Relaxed structures: Im-3m Na(110) on P21/m TaSe3(10-1)

10 cells of Na(110) on 3 of TaSe3(10-1), with [1-1-2] along [010]; the film is strained by +2.9% and +1.1% in the plane and −1.6% along its normal. The learned potential PET-MAD placed the film on the substrate, for up to three pairs of terminations. DFT then relaxed up to 6 Å on each side of the interface, with the rest of the substrate held and the rest of the film rigid, and the same atoms of each slab alone.

The interface (Na40Se72Ta24), relaxed in r2SCAN+rVV10:
136
Lattice="-10.548 0 0 -3.516 -12.207 0 0 0 38.4" pbc="T T F"
Se -7.912 -0.427 6.673
Se -4.396 -0.427 6.673
Se -0.88 -0.427 6.673
Se -7.911 -2.938 7.116
Se -4.395 -2.938 7.116
Se -0.879 -2.938 7.116
Se -11.428 -5.511 7.84
Se -7.912 -5.511 7.84
Se -4.396 -5.511 7.84
Ta -9.669 -1.379 8.366
Ta -6.153 -1.379 8.366
Ta -2.637 -1.379 8.366
Se -13.188 -10.881 8.779
Se -9.671 -10.881 8.779
Se -6.155 -10.881 8.779
Se -11.428 -8.195 8.851
Se -7.912 -8.195 8.851
Se -4.396 -8.195 8.851
Ta -9.668 -6.365 9.597
Ta -6.152 -6.365 9.597
Ta -2.636 -6.365 9.597
Se -9.671 -3.566 10.001
Se -6.155 -3.566 10.001
Se -2.639 -3.566 10.001
Se -7.913 -0.892 10.291
Se -4.397 -0.892 10.291
Se -0.881 -0.892 10.291
Ta -11.427 -10.312 10.689
Ta -7.911 -10.312 10.689
Ta -4.395 -10.312 10.689
Se -9.669 -8.488 11.454
Se -6.154 -8.488 11.454
Se -2.638 -8.488 11.454
Se -11.43 -5.789 11.495
Se -7.914 -5.789 11.495
Se -4.398 -5.789 11.495
Ta -11.427 -3.083 11.934
Ta -7.911 -3.083 11.934
Ta -4.395 -3.083 11.934
Se -13.185 -11.169 12.456
Se -9.669 -11.169 12.456
Se -6.153 -11.169 12.456
Se -9.669 -1.523 13.165
Se -6.153 -1.523 13.165
Se -2.637 -1.523 13.165
Se -9.669 -4.063 13.596
Se -6.153 -4.063 13.596
Se -2.637 -4.063 13.596
Se -11.427 -7.036 14.86
Se -7.911 -7.036 14.86
Se -4.395 -7.036 14.86
Se -11.427 -9.575 15.291
Se -7.911 -9.575 15.291
Se -4.395 -9.575 15.291
Se -11.427 -12.136 15.999
Se -7.911 -12.136 15.999
Se -4.395 -12.136 15.999
Ta -9.669 -8.016 16.521
Ta -6.153 -8.016 16.521
Ta -2.637 -8.016 16.521
Se -0.88 -2.681 16.848
Se -7.906 -2.68 16.861
Se -4.397 -2.681 16.863
Se -9.663 -5.358 16.952
Se -6.158 -5.351 16.963
Se -2.64 -5.358 16.952
Ta -9.677 -0.84 17.645
Ta -6.152 -0.848 17.639
Ta -2.63 -0.841 17.644
Se -13.19 -10.283 18.272
Se -9.673 -10.281 18.268
Se -6.152 -10.279 18.267
Se -11.424 -7.579 18.487
Se -7.916 -7.58 18.489
Se -4.394 -7.566 18.477
Ta -11.425 -4.773 18.786
Ta -7.914 -4.762 18.817
Ta -4.394 -4.766 18.811
Se -9.665 -2.867 19.39
Se -2.642 -2.874 19.4
Se -6.15 -2.883 19.452
Se -7.907 -0.397 19.534
Se -4.396 -0.392 19.533
Se -0.882 -0.431 19.586
Ta -11.416 -10.112 20.283
Ta -7.924 -10.101 20.27
Ta -4.398 -10.101 20.265
Se -9.675 -5.391 20.705
Se -6.156 -5.402 20.688
Se -2.628 -5.386 20.702
Se -6.152 -8.455 21.323
Se -2.65 -8.48 21.33
Se -9.666 -8.554 21.429
Na -11.411 -3.136 21.649
Na -7.967 -2.081 21.768
Na -4.338 -2.038 21.784
Se -13.174 -11.467 21.907
Se -6.171 -11.432 21.91
Se -9.676 -11.612 22.02
Na -11.425 -6.571 22.586
Na -7.918 -6.461 22.623
Na -4.392 -6.285 22.685
Na -11.454 -9.812 23.489
Na -7.916 -9.803 23.49
Na -4.408 -9.558 23.465
Na -0.883 -0.616 23.582
Na -6.239 -0.448 24.942
Na -2.54 -3.327 25.581
Na -6.147 -4.178 25.703
Na -9.694 -5.588 25.896
Na -2.632 -6.988 26.021
Na -9.498 -2.092 25.977
Na -6.194 -7.787 26.112
Na -6.341 -11.704 26.199
Na -13.283 -10.667 26.339
Na -9.695 -9.087 26.377
Na -11.459 -11.687 28.966
Na -7.943 -10.467 28.966
Na -4.427 -9.246 28.966
Na -11.459 -8.025 28.966
Na -7.943 -6.804 28.966
Na -4.427 -5.584 28.966
Na -11.459 -4.363 28.966
Na -7.943 -3.142 28.966
Na -4.427 -1.922 28.966
Na -0.911 -0.701 28.966
Na -6.184 -11.683 31.874
Na -13.216 -10.463 31.874
Na -9.7 -9.242 31.874
Na -6.184 -8.021 31.874
Na -2.669 -6.8 31.874
Na -9.7 -5.58 31.874
Na -6.184 -4.359 31.874
Na -2.668 -3.138 31.874
Na -9.7 -1.918 31.874
Na -6.184 -0.697 31.874

The strained slab of Im-3m Na(110) alone (Na40), relaxed in r2SCAN+rVV10:
40
Lattice="-10.548 0 0 -3.516 -12.207 0 0 0 22.4" pbc="T T F"
Na -11.456 -11.68 6.862
Na -7.947 -10.456 6.859
Na -4.43 -9.23 6.852
Na -11.464 -8.011 6.859
Na -7.947 -6.79 6.861
Na -4.426 -5.568 6.864
Na -11.458 -4.358 6.867
Na -7.94 -3.128 6.864
Na -4.429 -1.909 6.861
Na -0.911 -0.693 6.872
Na -6.183 -11.66 9.729
Na -13.218 -10.438 9.721
Na -9.698 -9.222 9.727
Na -6.178 -7.999 9.726
Na -2.659 -6.782 9.726
Na -9.695 -5.563 9.731
Na -6.183 -4.341 9.728
Na -2.666 -3.118 9.724
Na -9.69 -1.899 9.731
Na -6.182 -0.678 9.728
Na -11.46 -11.671 12.64
Na -7.944 -10.45 12.64
Na -4.428 -9.23 12.64
Na -11.46 -8.009 12.64
Na -7.944 -6.788 12.64
Na -4.428 -5.567 12.64
Na -11.46 -4.347 12.64
Na -7.944 -3.126 12.64
Na -4.428 -1.905 12.64
Na -0.912 -0.685 12.64
Na -6.186 -11.667 15.548
Na -13.218 -10.446 15.548
Na -9.702 -9.226 15.548
Na -6.186 -8.005 15.548
Na -2.67 -6.784 15.548
Na -9.702 -5.563 15.548
Na -6.186 -4.343 15.548
Na -2.67 -3.122 15.548
Na -9.702 -1.901 15.548
Na -6.186 -0.681 15.548
